Relaxed structures from a DFT study of HCl adsorbed on Si-terminated C54-TiSi2(111) precovered with 10.3 Cl per nm²

They can include metastable forms and reference structures, such as a clean host or a free molecule. Learned potentials proposed many of the starting structures, and made any amorphous part.

A slab (Cl15HSi48Ti24), relaxed in rev-vdW-DF2 with the first 30 atoms held:
88
Lattice="11.8869 0 0 -3.2621 11.4608 0 0 0 25" pbc="T T F"
Si 0.07 2.651 6
Si 6.014 2.651 6
Si 2.945 6.471 6
Si 8.889 6.471 6
Si -0.123 10.292 6
Si 5.82 10.292 6
Si 3.042 1.896 6.934
Si 8.986 1.896 6.934
Si -0.026 5.716 6.934
Si 5.917 5.716 6.934
Si 2.849 9.536 6.934
Si 8.792 9.536 6.934
Ti 5.072 0.384 7.256
Ti 11.016 0.384 7.256
Ti 2.004 4.204 7.256
Ti 7.947 4.204 7.256
Ti -1.065 8.024 7.256
Ti 4.879 8.024 7.256
Ti -0.968 3.448 8.19
Ti 4.975 3.448 8.19
Ti 1.907 7.269 8.19
Ti 7.85 7.269 8.19
Ti -1.162 11.089 8.19
Ti 4.782 11.089 8.19
Si 1.062 1.936 8.512
Si 7.005 1.936 8.512
Si 3.937 5.757 8.512
Si 9.88 5.757 8.512
Si 0.868 9.577 8.512
Si 6.812 9.577 8.512
Si 9.964 1.192 9.411
Si 0.94 5.022 9.402
Si -2.13 8.848 9.432
Si 3.974 1.21 9.461
Si 6.887 5.014 9.459
Si 3.772 8.852 9.462
Si -0.193 7.261 9.645
Si 8.888 3.448 9.712
Si 2.909 3.484 9.68
Si 5.787 7.274 9.692
Si 2.711 11.142 9.723
Si 8.644 11.092 9.677
Si -0.036 2.652 10.563
Si -0.211 10.303 10.576
Si 2.86 6.513 10.681
Si 8.822 6.501 10.654
Si 5.774 10.362 10.663
Si 6.002 2.769 10.779
Ti 7.998 1.233 11.007
Ti -1.058 4.947 11.009
Ti 7.711 8.75 10.96
Ti 4.856 5.042 11.103
Ti 2.017 1.155 11.208
Ti 1.861 8.866 11.29
Ti 10.95 0.346 11.933
Ti 1.79 4.183 11.857
Si 0.758 6.512 11.911
Ti -1.236 7.974 11.91
Ti 4.74 8.025 11.865
Ti 4.891 0.296 12.029
Si 3.948 2.799 12.048
Ti 7.966 4.187 11.956
Si 6.829 6.394 12.018
Si -2.294 10.205 12.089
Si 3.871 10.473 12.121
Si 9.992 2.662 12.208
Si 0.364 2.437 13.121
Si 6.955 1.668 13.152
Si 0.243 9.56 13.247
Si 9.645 5.526 13.331
Si 8.889 0.025 13.363
Cl 6.69 8.193 13.39
Cl 2.878 0.365 13.474
Cl 3.056 8.166 13.523
Si 4.258 5.095 13.635
Cl 2.03 5.277 14.109
Cl 9.648 7.559 14.123
Cl 8.613 10.71 14.054
Cl 7.283 3.416 14.333
Cl 5.797 0.412 14.506
Cl 4.12 3.102 14.591
Cl 10.433 4.733 15.106
Cl 0.682 2.217 15.194
Cl 5.038 6.054 15.327
Cl 0.483 9.314 15.304
Cl 9.041 0.479 15.453
H 4.616 10.185 16.485
Cl 3.976 9.197 17.041

A slab (Cl15HSi48Ti24), relaxed in rev-vdW-DF2 with the first 30 atoms held:
88
Lattice="11.8869 0 0 -3.2621 11.4608 0 0 0 25" pbc="T T F"
Si 0.07 2.651 6
Si 6.014 2.651 6
Si 2.945 6.471 6
Si 8.889 6.471 6
Si -0.123 10.292 6
Si 5.82 10.292 6
Si 3.042 1.896 6.934
Si 8.986 1.896 6.934
Si -0.026 5.716 6.934
Si 5.917 5.716 6.934
Si 2.849 9.536 6.934
Si 8.792 9.536 6.934
Ti 5.072 0.384 7.256
Ti 11.016 0.384 7.256
Ti 2.004 4.204 7.256
Ti 7.947 4.204 7.256
Ti -1.065 8.024 7.256
Ti 4.879 8.024 7.256
Ti -0.968 3.448 8.19
Ti 4.975 3.448 8.19
Ti 1.907 7.269 8.19
Ti 7.85 7.269 8.19
Ti -1.162 11.089 8.19
Ti 4.782 11.089 8.19
Si 1.062 1.936 8.512
Si 7.005 1.936 8.512
Si 3.937 5.757 8.512
Si 9.88 5.757 8.512
Si 0.868 9.577 8.512
Si 6.812 9.577 8.512
Si 9.953 1.232 9.394
Si 0.936 5.035 9.411
Si 6.881 5.013 9.438
Si -2.147 8.86 9.446
Si 3.974 1.204 9.462
Si 3.784 8.854 9.471
Si 2.911 3.481 9.677
Si 8.865 3.455 9.716
Si -0.204 7.277 9.652
Si 5.79 7.254 9.707
Si 2.711 11.149 9.71
Si 8.643 11.13 9.709
Si 5.786 10.408 10.512
Si -0.008 2.682 10.554
Si 8.77 6.503 10.629
Si -0.204 10.315 10.588
Si 2.845 6.493 10.654
Si 6.013 2.705 10.85
Ti -1.093 4.956 11.037
Ti 4.873 5.018 11.049
Ti 7.696 8.795 11.015
Ti 8.032 1.205 11.058
Ti 2.039 1.17 11.223
Ti 1.865 8.886 11.278
Ti 1.805 4.218 11.854
Si 0.716 6.54 11.928
Ti -1.269 8.008 11.902
Ti 4.737 7.992 11.915
Ti 4.974 0.276 12.01
Ti 10.912 0.3 12.03
Ti 7.906 4.22 11.967
Si 10.003 2.688 12.139
Si 3.944 2.815 12.056
Si 6.811 6.5 12.107
Si -2.254 10.278 12.113
Si 3.962 10.463 12.051
Si 0.332 2.508 13.128
Si 6.116 9.898 13.078
Si 9.578 5.684 13.287
Si 0.254 9.54 13.25
Cl 2.99 0.372 13.49
Si 4.313 5.081 13.538
Cl 2.998 8.087 13.501
Si 7.82 1.442 13.561
Cl 9.286 7.727 13.995
Cl 2.14 5.186 14.129
Cl 8.772 10.87 14.159
Cl 7.356 3.51 14.275
Cl 6.041 0.386 14.426
Cl 4.266 3.011 14.446
Cl 9.157 1.105 15.141
Cl 10.452 5.025 15.066
Cl 6.103 9.165 15.055
Cl 0.665 2.373 15.199
Cl 5.17 5.993 15.243
Cl 0.461 9.259 15.307
H 3.765 5.057 17.06
Cl 2.888 4.409 17.763

A slab (Cl15HSi48Ti24), relaxed in rev-vdW-DF2 with the first 30 atoms held:
88
Lattice="11.8869 0 0 -3.2621 11.4608 0 0 0 25" pbc="T T F"
Si 0.07 2.651 6
Si 6.014 2.651 6
Si 2.945 6.471 6
Si 8.889 6.471 6
Si -0.123 10.292 6
Si 5.82 10.292 6
Si 3.042 1.896 6.934
Si 8.986 1.896 6.934
Si -0.026 5.716 6.934
Si 5.917 5.716 6.934
Si 2.849 9.536 6.934
Si 8.792 9.536 6.934
Ti 5.072 0.384 7.256
Ti 11.016 0.384 7.256
Ti 2.004 4.204 7.256
Ti 7.947 4.204 7.256
Ti -1.065 8.024 7.256
Ti 4.879 8.024 7.256
Ti -0.968 3.448 8.19
Ti 4.975 3.448 8.19
Ti 1.907 7.269 8.19
Ti 7.85 7.269 8.19
Ti -1.162 11.089 8.19
Ti 4.782 11.089 8.19
Si 1.062 1.936 8.512
Si 7.005 1.936 8.512
Si 3.937 5.757 8.512
Si 9.88 5.757 8.512
Si 0.868 9.577 8.512
Si 6.812 9.577 8.512
Si 9.963 1.192 9.412
Si 0.94 5.02 9.404
Si -2.13 8.848 9.432
Si 3.972 1.211 9.459
Si 6.886 5.016 9.459
Si 3.77 8.853 9.462
Si -0.193 7.261 9.645
Si 8.887 3.447 9.712
Si 2.914 3.485 9.681
Si 5.786 7.275 9.695
Si 2.711 11.143 9.725
Si 8.645 11.093 9.679
Si -0.035 2.653 10.563
Si -0.21 10.302 10.577
Si 2.867 6.512 10.686
Si 8.822 6.502 10.656
Si 5.772 10.36 10.659
Si 6.012 2.771 10.772
Ti 8 1.231 11.012
Ti -1.06 4.946 11.008
Ti 7.712 8.751 10.961
Ti 4.861 5.038 11.113
Ti 2.013 1.151 11.205
Ti 1.859 8.865 11.292
Ti 10.945 0.343 11.935
Ti 1.797 4.177 11.859
Si 0.759 6.508 11.907
Ti -1.233 7.976 11.912
Ti 4.74 8.03 11.871
Ti 4.89 0.302 12.032
Si 3.946 2.79 12.007
Ti 7.97 4.187 11.959
Si 6.829 6.395 12.02
Si -2.293 10.205 12.092
Si 3.871 10.472 12.117
Si 9.995 2.661 12.207
Si 0.364 2.434 13.123
Si 6.955 1.668 13.158
Si 0.242 9.571 13.249
Si 9.653 5.528 13.335
Si 8.884 0.013 13.377
Cl 6.698 8.197 13.387
Cl 2.876 0.372 13.476
Cl 3.049 8.158 13.53
Si 4.256 5.043 13.668
Cl 2.026 5.259 14.1
Cl 9.655 7.563 14.123
Cl 8.61 10.711 14.053
Cl 7.299 3.415 14.339
Cl 5.788 0.417 14.503
Cl 4.138 3.135 14.713
Cl 10.445 4.74 15.107
Cl 0.678 2.216 15.194
Cl 5.031 6.106 15.347
Cl 0.483 9.319 15.305
Cl 8.993 0.343 15.46
H 3.103 6.408 16.889
Cl 1.97 6.533 17.509

A slab (Cl15HSi48Ti24), relaxed in rev-vdW-DF2 with the first 30 atoms held:
88
Lattice="11.8869 0 0 -3.2621 11.4608 0 0 0 25" pbc="T T F"
Si 0.07 2.651 6
Si 6.014 2.651 6
Si 2.945 6.471 6
Si 8.889 6.471 6
Si -0.123 10.292 6
Si 5.82 10.292 6
Si 3.042 1.896 6.934
Si 8.986 1.896 6.934
Si -0.026 5.716 6.934
Si 5.917 5.716 6.934
Si 2.849 9.536 6.934
Si 8.792 9.536 6.934
Ti 5.072 0.384 7.256
Ti 11.016 0.384 7.256
Ti 2.004 4.204 7.256
Ti 7.947 4.204 7.256
Ti -1.065 8.024 7.256
Ti 4.879 8.024 7.256
Ti -0.968 3.448 8.19
Ti 4.975 3.448 8.19
Ti 1.907 7.269 8.19
Ti 7.85 7.269 8.19
Ti -1.162 11.089 8.19
Ti 4.782 11.089 8.19
Si 1.062 1.936 8.512
Si 7.005 1.936 8.512
Si 3.937 5.757 8.512
Si 9.88 5.757 8.512
Si 0.868 9.577 8.512
Si 6.812 9.577 8.512
Si 9.953 1.231 9.394
Si 0.936 5.034 9.411
Si 6.881 5.013 9.438
Si -2.147 8.86 9.446
Si 3.974 1.204 9.463
Si 3.784 8.854 9.471
Si 2.912 3.481 9.677
Si 8.865 3.455 9.716
Si -0.204 7.277 9.652
Si 5.79 7.254 9.707
Si 2.711 11.149 9.71
Si 8.643 11.13 9.709
Si 5.786 10.408 10.513
Si -0.009 2.681 10.553
Si 8.77 6.503 10.629
Si -0.204 10.315 10.588
Si 2.845 6.493 10.654
Si 6.014 2.705 10.85
Ti -1.093 4.955 11.036
Ti 7.696 8.795 11.015
Ti 8.032 1.205 11.058
Ti 4.873 5.018 11.051
Ti 2.038 1.17 11.223
Ti 1.865 8.886 11.278
Ti 1.804 4.217 11.852
Si 0.716 6.54 11.927
Ti -1.269 8.008 11.902
Ti 4.737 7.992 11.915
Ti 4.973 0.277 12.011
Ti 10.912 0.3 12.03
Ti 7.906 4.22 11.967
Si 10.002 2.688 12.14
Si 3.942 2.815 12.054
Si 6.811 6.501 12.108
Si -2.255 10.277 12.114
Si 3.962 10.464 12.052
Si 0.332 2.507 13.128
Si 6.116 9.898 13.078
Si 9.579 5.684 13.287
Si 0.254 9.54 13.251
Cl 2.989 0.372 13.49
Si 4.309 5.08 13.541
Cl 2.998 8.088 13.501
Si 7.818 1.444 13.561
Cl 9.286 7.727 13.995
Cl 2.132 5.189 14.122
Cl 8.772 10.87 14.159
Cl 7.353 3.512 14.275
Cl 6.039 0.389 14.426
Cl 4.259 3.016 14.457
Cl 9.155 1.107 15.14
Cl 10.453 5.025 15.067
Cl 6.103 9.166 15.056
Cl 0.665 2.374 15.199
Cl 5.16 5.995 15.246
Cl 0.461 9.258 15.307
H 3.574 5.301 17.057
Cl 2.593 4.816 17.754

A slab (Cl14Si48Ti24), relaxed in rev-vdW-DF2 with the first 30 atoms held:
86
Lattice="11.8869 0 0 -3.2621 11.4608 0 0 0 25" pbc="T T F"
Si 0.07 2.651 6
Si 6.014 2.651 6
Si 2.945 6.471 6
Si 8.889 6.471 6
Si -0.123 10.292 6
Si 5.82 10.292 6
Si 3.042 1.896 6.934
Si 8.986 1.896 6.934
Si -0.026 5.716 6.934
Si 5.917 5.716 6.934
Si 2.849 9.536 6.934
Si 8.792 9.536 6.934
Ti 5.072 0.384 7.256
Ti 11.016 0.384 7.256
Ti 2.004 4.204 7.256
Ti 7.947 4.204 7.256
Ti -1.065 8.024 7.256
Ti 4.879 8.024 7.256
Ti -0.968 3.448 8.19
Ti 4.975 3.448 8.19
Ti 1.907 7.269 8.19
Ti 7.85 7.269 8.19
Ti -1.162 11.089 8.19
Ti 4.782 11.089 8.19
Si 1.062 1.936 8.512
Si 7.005 1.936 8.512
Si 3.937 5.757 8.512
Si 9.88 5.757 8.512
Si 0.868 9.577 8.512
Si 6.812 9.577 8.512
Si 9.963 1.193 9.411
Si 0.94 5.021 9.403
Si -2.13 8.848 9.431
Si 3.974 1.211 9.461
Si 6.886 5.014 9.459
Si 3.772 8.853 9.462
Si -0.193 7.261 9.645
Si 8.887 3.447 9.712
Si 2.912 3.485 9.682
Si 5.787 7.274 9.694
Si 2.71 11.142 9.722
Si 8.643 11.093 9.678
Si -0.034 2.653 10.563
Si -0.21 10.303 10.576
Si 2.864 6.514 10.683
Si 8.822 6.5 10.655
Si 5.775 10.361 10.657
Si 6.004 2.766 10.783
Ti 8 1.23 11.008
Ti -1.059 4.946 11.009
Ti 7.712 8.749 10.96
Ti 4.858 5.04 11.107
Ti 2.016 1.154 11.207
Ti 1.861 8.867 11.29
Ti 10.945 0.343 11.936
Ti 1.792 4.182 11.859
Si 0.759 6.512 11.907
Ti -1.235 7.974 11.912
Ti 4.742 8.029 11.867
Ti 4.892 0.299 12.029
Si 3.946 2.799 12.041
Ti 7.967 4.185 11.959
Si 6.829 6.392 12.018
Si -2.294 10.205 12.087
Si 3.872 10.471 12.111
Si 9.994 2.661 12.206
Si 0.363 2.437 13.122
Si 6.971 1.659 13.161
Si 0.244 9.564 13.244
Si 9.649 5.527 13.331
Cl 6.696 8.192 13.388
Si 5.626 11.455 13.378
Cl 2.877 0.366 13.475
Cl 3.053 8.162 13.528
Si 4.259 5.088 13.645
Cl 2.031 5.267 14.112
Cl 9.651 7.561 14.123
Cl 8.615 10.71 14.052
Cl 7.304 3.405 14.343
Cl 5.79 0.413 14.499
Cl 4.139 3.112 14.616
Cl 10.439 4.736 15.107
Cl 0.677 2.213 15.196
Cl 5.032 6.072 15.338
Cl 0.483 9.316 15.308
Cl 8.994 0.307 15.465
